Relaxed structures: Ni3In7 with Pt on 2 of 6 Ni sites and Ga on 6 of 14 In sites

The cell and atoms relaxed within their starting symmetry. The learned potential PET-MAD chose the sites of any additives.

The crystal (Ga6In8Ni4Pt2), relaxed in r2SCAN:
{"group": "Cm", "cell": {"a": 12.662, "b": 8.952, "c": 8.968, "beta": 134.78}, "sites": [["Ga", "4b", 0.1402, 0.1553, 0.9866], ["Ga", "4b", 0.1619, 0.171, 0.3205], ["Ga", "4b", 0.337, 0.3426, 0.6706], ["In", "2a", 0.0074, 0.5, 0.7583], ["In", "2a", 0.0082, 0.5, 0.2528], ["In", "2a", 0.2532, 0.5, 0.2591], ["In", "2a", 0.2602, 0, 0.7678], ["In", "4b", 0.0072, 0.2501, 0.5169], ["In", "4b", 0.3321, 0.3278, 0.9891], ["Ni", "2a", 0.0002, 0, 0.6678], ["Ni", "2a", 0.1584, 0.5, 0.6472], ["Ni", "4b", 0.0069, 0.3415, 0.0009], ["Pt", "2a", 0.0115, 0, 0.3496], ["Pt", "2a", 0.3303, 0, 0.3282]]}
